Relaxed surfaces of MgInCu4 (F-43m)

Miller indices refer to the conventional cell with roughly a = 7.0 Å. A slab's termination, or an adsorbate's site, needn't be the most stable one. Unless it was free, the lattice is the bulk crystal's, which may come from another functional.

A (100) slab (24 Cu, 6 In and 6 Mg atoms), relaxed in RPBE:
36
Lattice="7.1676 0 0 0 7.1676 0 0 0 25.0915" pbc="T T F"
Mg 0 0 7.556
Cu 4.576 0.73 8.182
Cu 6.439 2.594 8.179
Cu 0.728 4.574 8.179
Cu 2.592 6.438 8.182
In 2.056 2.048 8.507
In 5.112 5.12 8.507
Cu 4.495 2.681 9.808
Cu 2.673 4.487 9.808
Cu 6.272 0.913 9.995
Cu 0.895 6.255 9.995
Mg 3.584 0 10.74
Mg 0 3.584 10.737
Cu 2.699 2.667 11.606
Cu 4.468 4.5 11.606
Cu 0.926 0.889 11.69
Cu 6.242 6.279 11.69
In 5.346 1.792 12.546
In 1.822 5.376 12.546
Cu 0.926 2.695 13.401
Cu 6.242 4.472 13.401
Cu 2.699 0.917 13.485
Cu 4.468 6.251 13.485
Mg 0 0 14.354
Mg 3.584 3.584 14.352
Cu 6.272 2.671 15.097
Cu 0.895 4.497 15.097
Cu 4.495 0.903 15.284
Cu 2.673 6.265 15.284
In 2.056 1.536 16.585
In 5.112 5.631 16.585
Cu 6.439 0.99 16.912
Cu 4.576 2.854 16.909
Cu 2.592 4.314 16.909
Cu 0.728 6.178 16.912
Mg 0 3.584 17.536

A (100) slab with H added as an adsorbate (24 Cu, 1 H, 6 In and 6 Mg atoms), relaxed in RPBE with the first 25 atoms held:
37
Lattice="7.1676 0 0 0 7.1676 0 0 0 25.0915" pbc="T T F"
Mg 0 0 6.306
Cu 4.576 0.73 6.932
Cu 6.439 2.594 6.929
Cu 0.728 4.574 6.929
Cu 2.592 6.438 6.932
In 2.056 2.048 7.257
In 5.112 5.12 7.257
Cu 4.495 2.681 8.558
Cu 2.673 4.487 8.558
Cu 6.272 0.913 8.745
Cu 0.895 6.255 8.745
Mg 3.584 0 9.49
Mg 0 3.584 9.487
Cu 0.926 0.889 10.44
Cu 2.699 2.667 10.356
Cu 4.468 4.5 10.356
Cu 6.242 6.279 10.44
In 5.346 1.792 11.296
In 1.822 5.376 11.296
Cu 2.699 0.917 12.235
Cu 0.926 2.695 12.151
Cu 6.242 4.472 12.151
Cu 4.468 6.251 12.235
Mg 0 0 13.104
Mg 3.584 3.584 13.102
Cu 6.328 2.614 13.894
Cu 0.84 4.554 13.894
Cu 4.542 0.874 14.041
Cu 2.626 6.294 14.041
In 2.021 1.633 15.088
In 5.147 5.534 15.088
Cu 4.575 2.84 15.641
Cu 2.593 4.327 15.641
Cu 6.425 0.973 15.787
Cu 0.742 6.195 15.787
Mg 0 3.584 16.325
H 0 0 16.912

A (100) slab with H added as an adsorbate (24 Cu, 1 H, 6 In and 6 Mg atoms), relaxed in RPBE with the first 25 atoms held:
37
Lattice="7.1676 0 0 0 7.1676 0 0 0 25.0915" pbc="T T F"
Mg 0 0 6.306
Cu 4.576 0.73 6.932
Cu 6.439 2.594 6.929
Cu 0.728 4.574 6.929
Cu 2.592 6.438 6.932
In 2.056 2.048 7.257
In 5.112 5.12 7.257
Cu 4.495 2.681 8.558
Cu 2.673 4.487 8.558
Cu 6.272 0.913 8.745
Cu 0.895 6.255 8.745
Mg 3.584 0 9.49
Mg 0 3.584 9.487
Cu 0.926 0.889 10.44
Cu 2.699 2.667 10.356
Cu 4.468 4.5 10.356
Cu 6.242 6.279 10.44
In 5.346 1.792 11.296
In 1.822 5.376 11.296
Cu 2.699 0.917 12.235
Cu 0.926 2.695 12.151
Cu 6.242 4.472 12.151
Cu 4.468 6.251 12.235
Mg 0 0 13.104
Mg 3.584 3.584 13.102
Cu 0.911 4.513 13.815
Cu 6.293 2.69 13.87
Cu 4.508 0.91 14.014
Cu 2.67 6.265 14.016
In 2.018 1.573 15.201
In 5.136 5.602 15.195
Cu 6.454 0.973 15.641
Cu 4.556 2.865 15.641
Cu 2.562 4.343 15.775
Cu 0.757 6.148 15.774
Mg 7.158 3.577 16.321
H 1.377 4.966 16.907

A (100) slab with CH3 added as an adsorbate (1 C, 24 Cu, 3 H, 6 In and 6 Mg atoms), relaxed in RPBE with the first 25 atoms held:
40
Lattice="7.1676 0 0 0 7.1676 0 0 0 25.0915" pbc="T T F"
Mg 0 0 6.306
Cu 4.576 0.73 6.932
Cu 6.439 2.594 6.929
Cu 0.728 4.574 6.929
Cu 2.592 6.438 6.932
In 2.056 2.048 7.257
In 5.112 5.12 7.257
Cu 4.495 2.681 8.558
Cu 2.673 4.487 8.558
Cu 6.272 0.913 8.745
Cu 0.895 6.255 8.745
Mg 3.584 0 9.49
Mg 0 3.584 9.487
Cu 0.926 0.889 10.44
Cu 2.699 2.667 10.356
Cu 4.468 4.5 10.356
Cu 6.242 6.279 10.44
In 5.346 1.792 11.296
In 1.822 5.376 11.296
Cu 2.699 0.917 12.235
Cu 0.926 2.695 12.151
Cu 6.242 4.472 12.151
Cu 4.468 6.251 12.235
Mg 0 0 13.104
Mg 3.584 3.584 13.102
Cu 6.342 2.578 13.898
Cu 0.822 4.578 13.899
Cu 4.553 0.864 14.045
Cu 2.623 6.299 14.052
In 2.007 1.654 15.016
In 5.157 5.513 15.037
Cu 4.571 2.838 15.631
Cu 2.59 4.319 15.633
Cu 0.747 6.217 15.819
Cu 6.405 0.945 15.855
Mg 7.16 3.571 16.269
C 7.156 0.091 17.635
H 0.636 6.391 17.905
H 0.474 0.948 18.122
H 6.194 7.055 18.129

A (100) slab with CH3 added as an adsorbate (1 C, 24 Cu, 3 H, 6 In and 6 Mg atoms), relaxed in RPBE with the first 25 atoms held:
40
Lattice="7.1676 0 0 0 7.1676 0 0 0 25.0915" pbc="T T F"
Mg 0 0 6.306
Cu 4.576 0.73 6.932
Cu 6.439 2.594 6.929
Cu 0.728 4.574 6.929
Cu 2.592 6.438 6.932
In 2.056 2.048 7.257
In 5.112 5.12 7.257
Cu 4.495 2.681 8.558
Cu 2.673 4.487 8.558
Cu 6.272 0.913 8.745
Cu 0.895 6.255 8.745
Mg 3.584 0 9.49
Mg 0 3.584 9.487
Cu 0.926 0.889 10.44
Cu 2.699 2.667 10.356
Cu 4.468 4.5 10.356
Cu 6.242 6.279 10.44
In 5.346 1.792 11.296
In 1.822 5.376 11.296
Cu 2.699 0.917 12.235
Cu 0.926 2.695 12.151
Cu 6.242 4.472 12.151
Cu 4.468 6.251 12.235
Mg 0 0 13.104
Mg 3.584 3.584 13.102
Cu 6.228 2.683 13.865
Cu 0.87 4.459 13.885
Cu 4.464 0.956 14.048
Cu 2.667 6.242 14.018
In 5.172 5.565 15.069
In 2.027 1.552 15.22
Cu 6.474 0.891 15.575
Cu 2.626 4.251 15.631
Cu 0.768 6.116 15.675
Cu 4.69 2.759 15.948
Mg 7.137 3.527 16.364
C 5.466 2.956 17.927
H 4.458 3.19 18.305
H 5.781 2.005 18.38
H 6.088 3.757 18.386

A (100) slab with CH3 added as an adsorbate (1 C, 24 Cu, 3 H, 6 In and 6 Mg atoms), relaxed in RPBE with the first 25 atoms held:
40
Lattice="7.1676 0 0 0 7.1676 0 0 0 25.0915" pbc="T T F"
Mg 0 0 6.306
Cu 4.576 0.73 6.932
Cu 6.439 2.594 6.929
Cu 0.728 4.574 6.929
Cu 2.592 6.438 6.932
In 2.056 2.048 7.257
In 5.112 5.12 7.257
Cu 4.495 2.681 8.558
Cu 2.673 4.487 8.558
Cu 6.272 0.913 8.745
Cu 0.895 6.255 8.745
Mg 3.584 0 9.49
Mg 0 3.584 9.487
Cu 0.926 0.889 10.44
Cu 2.699 2.667 10.356
Cu 4.468 4.5 10.356
Cu 6.242 6.279 10.44
In 5.346 1.792 11.296
In 1.822 5.376 11.296
Cu 2.699 0.917 12.235
Cu 0.926 2.695 12.151
Cu 6.242 4.472 12.151
Cu 4.468 6.251 12.235
Mg 0 0 13.104
Mg 3.584 3.584 13.102
Cu 6.284 2.624 13.871
Cu 0.853 4.473 13.886
Cu 4.55 0.868 14.049
Cu 2.644 6.264 14.024
In 1.98 1.603 15.051
In 5.126 5.595 15.225
Cu 4.474 2.887 15.576
Cu 0.653 6.207 15.634
Cu 2.527 4.352 15.671
Cu 6.331 1.102 15.957
Mg 7.11 3.536 16.372
C 6.59 1.807 17.939
H 7.022 0.871 18.324
H 5.606 1.952 18.409
H 0.092 2.578 18.388
